Relaxed crystal structures

Sr3CaHf4O12 (Pm), relaxed in HSE06:
{"group": "Pm", "cell": {"a": 5.716, "b": 8.125, "c": 5.785, "beta": 90.15}, "sites": [["Sr", "1a", 0, 0, 0], ["Sr", "1a", 0.4844, 0, 0.5068], ["Sr", "1b", 0.4982, 0.5, 0.4439], ["Ca", "1b", 0.9864, 0.5, 0.9319], ["Hf", "2c", 0.4929, 0.2524, 0.9738], ["Hf", "2c", 0.9938, 0.2518, 0.4714], ["O", "1a", 0.5639, 0, 0.9654], ["O", "1a", 0.9202, 0, 0.4471], ["O", "1b", 0.0654, 0.5, 0.5137], ["O", "1b", 0.4002, 0.5, 0.9857], ["O", "2c", 0.2089, 0.2088, 0.7575], ["O", "2c", 0.285, 0.2163, 0.2635], ["O", "2c", 0.7078, 0.2866, 0.6875], ["O", "2c", 0.788, 0.3007, 0.1793]]}

HfO2 (Pca21), relaxed in HSE06:
{"group": "Pca2_1", "cell": {"a": 5.244, "b": 5.035, "c": 5.062}, "sites": [["Hf", "4a", 0.0326, 0.2667, 0.25], ["O", "4a", 0.3656, 0.0688, 0.1074], ["O", "4a", 0.2318, 0.5375, -0.0008]]}

Ca3Hf2O7 (Cmc21), relaxed in HSE06:
{"group": "Cmc2_1", "cell": {"a": 19.805, "b": 5.61, "c": 5.759}, "sites": [["Ca", "4a", 0, 0.26, 0.04], ["Ca", "8b", 0.1928, 0.7409, 0.4366], ["Hf", "8b", 0.1013, 0.2488, 0.4897], ["O", "4a", 0, 0.8529, 0.9527], ["O", "8b", 0.2007, 0.6542, 0.0336], ["O", "8b", 0.0797, 0.5522, 0.2929], ["O", "8b", 0.122, 0.0514, 0.1932]]}

HfO2 (Pc), relaxed in PBE0:
{"group": "Pc", "cell": {"a": 10.115, "b": 5.219, "c": 5.145, "beta": 94.67}, "sites": [["Hf", "2a", 0.114, 0.7878, 0.272], ["Hf", "2a", 0.3914, 0.7112, 0.6417], ["Hf", "2a", 0.619, 0.786, 0.1893], ["Hf", "2a", 0.8852, 0.7144, 0.7339], ["O", "2a", 0.0233, 0.5093, 0.51], ["O", "2a", 0.9776, 1.0062, 0.4897], ["O", "2a", 0.2155, 0.9032, 0.6311], ["O", "2a", 0.2906, 0.598, 0.2783], ["O", "2a", 0.528, 0.4952, 0.4249], ["O", "2a", 0.4816, 1.0151, 0.4109], ["O", "2a", 0.7149, 0.8804, 0.5701], ["O", "2a", 0.7896, 0.6201, 0.0825]]}

SrCa2Hf2O7 (Cmc21), relaxed in HSE06:
{"group": "Cmc2_1", "cell": {"a": 19.952, "b": 5.716, "c": 5.783}, "sites": [["Sr", "4a", 0, 0.2588, 0.025], ["Ca", "8b", 0.1923, 0.7317, 0.442], ["Hf", "8b", 0.1039, 0.2488, 0.488], ["O", "4a", 0, 0.8227, 0.9748], ["O", "8b", 0.2025, 0.6608, 0.0322], ["O", "8b", 0.0868, 0.5422, 0.2836], ["O", "8b", 0.1207, 0.0463, 0.1957]]}

SrHfO3 (P4mm), relaxed in PBE0:
{"group": "P4mm", "cell": {"a": 4.117, "c": 4.131}, "sites": [["Sr", "1a", 0, 0, 0.025], ["Hf", "1b", 0.5, 0.5, 0.4961], ["O", "1b", 0.5, 0.5, 0.9876], ["O", "2c", 0.5, 0, 0.4737]]}

Sr3Ca2Hf4O13 (Cmc21), relaxed in HSE06:
{"group": "Cmc2_1", "cell": {"a": 36.249, "b": 5.741, "c": 5.794}, "sites": [["Sr", "4a", 0, 0.2451, 0.962], ["Sr", "8b", 0.1121, 0.2572, 0.0182], ["Ca", "8b", 0.2182, 0.732, 0.438], ["Hf", "8b", 0.0565, 0.2492, 0.4895], ["Hf", "8b", 0.17, 0.2497, 0.4833], ["O", "4a", 0, 0.6819, 0.005], ["O", "8b", 0.0645, 0.5336, 0.2723], ["O", "8b", 0.0482, 0.0345, 0.2049], ["O", "8b", 0.1129, 0.8211, 0.972], ["O", "8b", 0.1603, 0.5419, 0.2796], ["O", "8b", 0.1791, 0.0448, 0.1931], ["O", "8b", 0.224, 0.6593, 0.0286]]}
